Relaxed structures from a DFT study of CH3CC adsorbed on Si-terminated tetragonal MoSi2(112)

They can include metastable forms and reference structures, such as a clean host or a free molecule. Learned potentials proposed many of the starting structures, and made any amorphous part.

A slab (C3H3Mo24Si60), relaxed in rev-vdW-DF2 with the first 48 atoms held:
90
Lattice="12.8556 0 0 -3.222 9.6417 0 0 0 25" pbc="T T F"
Si 3.178 3.18 6
Si 9.606 3.18 6
Si -0.039 6.394 6
Si 6.389 6.394 6
Si 3.172 9.608 6
Si 9.6 9.608 6
Si 5.609 2.397 6.673
Si 12.036 2.397 6.673
Si 2.392 5.611 6.673
Si 8.82 5.611 6.673
Si -0.825 8.825 6.673
Si 5.603 8.825 6.673
Mo 1.581 1.583 7.321
Mo 8.009 1.583 7.321
Mo 4.793 4.797 7.321
Mo 11.22 4.797 7.321
Mo 1.576 8.011 7.321
Mo 8.004 8.011 7.321
Si 3.982 0.769 7.968
Si 10.41 0.769 7.968
Si 0.765 3.983 7.968
Si 7.193 3.983 7.968
Si 3.977 7.197 7.968
Si 10.404 7.197 7.968
Si 3.196 3.199 8.641
Si 9.624 3.199 8.641
Si -0.02 6.413 8.641
Si 6.407 6.413 8.641
Si 3.191 9.627 8.641
Si 9.619 9.627 8.641
Mo 5.597 2.385 9.289
Mo 12.024 2.385 9.289
Mo 2.38 5.599 9.289
Mo 8.808 5.599 9.289
Mo -0.836 8.813 9.289
Mo 5.591 8.813 9.289
Si 1.57 1.571 9.937
Si 7.997 1.571 9.937
Si 4.781 4.785 9.937
Si 11.209 4.785 9.937
Si 1.564 7.999 9.937
Si 7.992 7.999 9.937
Si 4 0.787 10.609
Si 10.428 0.787 10.609
Si 0.784 4.001 10.609
Si 7.212 4.001 10.609
Si 3.995 7.215 10.609
Si 10.423 7.215 10.609
Mo 3.185 3.188 11.287
Mo 9.609 3.199 11.274
Mo -0.035 6.401 11.267
Mo 6.403 6.409 11.268
Mo 3.197 9.618 11.26
Mo 9.614 9.62 11.275
Si 5.599 8.828 11.848
Si 5.597 2.421 11.907
Si 12.044 2.391 11.855
Si 2.403 5.616 11.856
Si 8.824 5.614 11.857
Si -0.797 8.803 11.878
Si 8.024 1.596 12.638
Si 1.567 1.61 12.671
Si 11.201 4.832 12.715
Si 1.56 8.013 12.736
Si 7.988 8.007 12.684
Si 4.754 4.768 12.82
Mo 4.087 0.769 13.112
Mo 10.431 0.826 13.18
Mo 0.786 4.029 13.161
Mo 7.209 4.025 13.195
Mo 4.015 7.246 13.163
Mo -2.405 7.264 13.214
Si 12.695 0.003 13.848
Si 3.211 9.623 13.838
Si 9.516 3.215 13.879
Si -0.07 6.449 13.881
Si 6.37 6.409 13.861
Si 3.061 3.291 13.961
Si 11.848 2.741 14.322
Si 8.769 5.802 14.328
Si 2.267 5.852 14.336
Si 5.671 8.848 14.335
Si -1.104 9.451 14.396
Si 5.789 2.272 14.498
C 3.934 1.994 14.984
C 3.494 0.67 15.376
H 0.974 8.445 16.264
C 1 9.532 16.449
H 5.275 0.206 16.541
H 3.738 0.071 17.423

A slab (C3H3Mo24Si60), relaxed in rev-vdW-DF2 with the first 48 atoms held:
90
Lattice="12.8556 0 0 -3.222 9.6417 0 0 0 25" pbc="T T F"
Si 3.178 3.18 6
Si 9.606 3.18 6
Si -0.039 6.394 6
Si 6.389 6.394 6
Si 3.172 9.608 6
Si 9.6 9.608 6
Si 5.609 2.397 6.673
Si 12.036 2.397 6.673
Si 2.392 5.611 6.673
Si 8.82 5.611 6.673
Si -0.825 8.825 6.673
Si 5.603 8.825 6.673
Mo 1.581 1.583 7.321
Mo 8.009 1.583 7.321
Mo 4.793 4.797 7.321
Mo 11.22 4.797 7.321
Mo 1.576 8.011 7.321
Mo 8.004 8.011 7.321
Si 3.982 0.769 7.968
Si 10.41 0.769 7.968
Si 0.765 3.983 7.968
Si 7.193 3.983 7.968
Si 3.977 7.197 7.968
Si 10.404 7.197 7.968
Si 3.196 3.199 8.641
Si 9.624 3.199 8.641
Si -0.02 6.413 8.641
Si 6.407 6.413 8.641
Si 3.191 9.627 8.641
Si 9.619 9.627 8.641
Mo 5.597 2.385 9.289
Mo 12.024 2.385 9.289
Mo 2.38 5.599 9.289
Mo 8.808 5.599 9.289
Mo -0.836 8.813 9.289
Mo 5.591 8.813 9.289
Si 1.57 1.571 9.937
Si 7.997 1.571 9.937
Si 4.781 4.785 9.937
Si 11.209 4.785 9.937
Si 1.564 7.999 9.937
Si 7.992 7.999 9.937
Si 4 0.787 10.609
Si 10.428 0.787 10.609
Si 0.784 4.001 10.609
Si 7.212 4.001 10.609
Si 3.995 7.215 10.609
Si 10.423 7.215 10.609
Mo 6.404 6.411 11.249
Mo 3.193 3.196 11.279
Mo 9.618 3.183 11.257
Mo -0.025 6.403 11.267
Mo 3.183 9.621 11.287
Mo 9.606 9.614 11.256
Si 12.018 2.413 11.849
Si 8.827 5.616 11.843
Si -0.824 8.812 11.846
Si 5.603 8.835 11.842
Si 5.609 2.4 11.888
Si 2.39 5.608 11.891
Si 1.549 1.518 12.621
Si 4.852 4.825 12.565
Si 1.592 7.988 12.747
Si 8.003 7.99 12.74
Si 8.007 1.579 12.759
Si 11.219 4.783 12.756
Mo 7.238 4.012 13.14
Mo 4.011 0.808 13.165
Mo 10.447 0.804 13.175
Mo 0.819 4.021 13.187
Mo -2.417 7.235 13.171
Mo 4.019 7.221 13.177
Si 2.988 2.95 13.897
Si 9.637 3.155 13.859
Si 6.401 6.338 13.859
Si -0.005 6.351 13.871
Si 3.192 9.607 13.894
Si 9.633 9.553 13.871
Si -0.55 2.258 14.311
Si 8.946 5.558 14.306
Si -0.572 8.705 14.318
Si 5.769 8.749 14.293
Si 5.676 2.43 14.46
Si 2.748 5.46 14.482
C 3.769 4.061 15.233
C 4.889 3.58 15.824
H 6.654 4.162 16.903
C 5.565 4.086 17.055
H 5.17 5.069 17.357
H 5.409 3.383 17.891
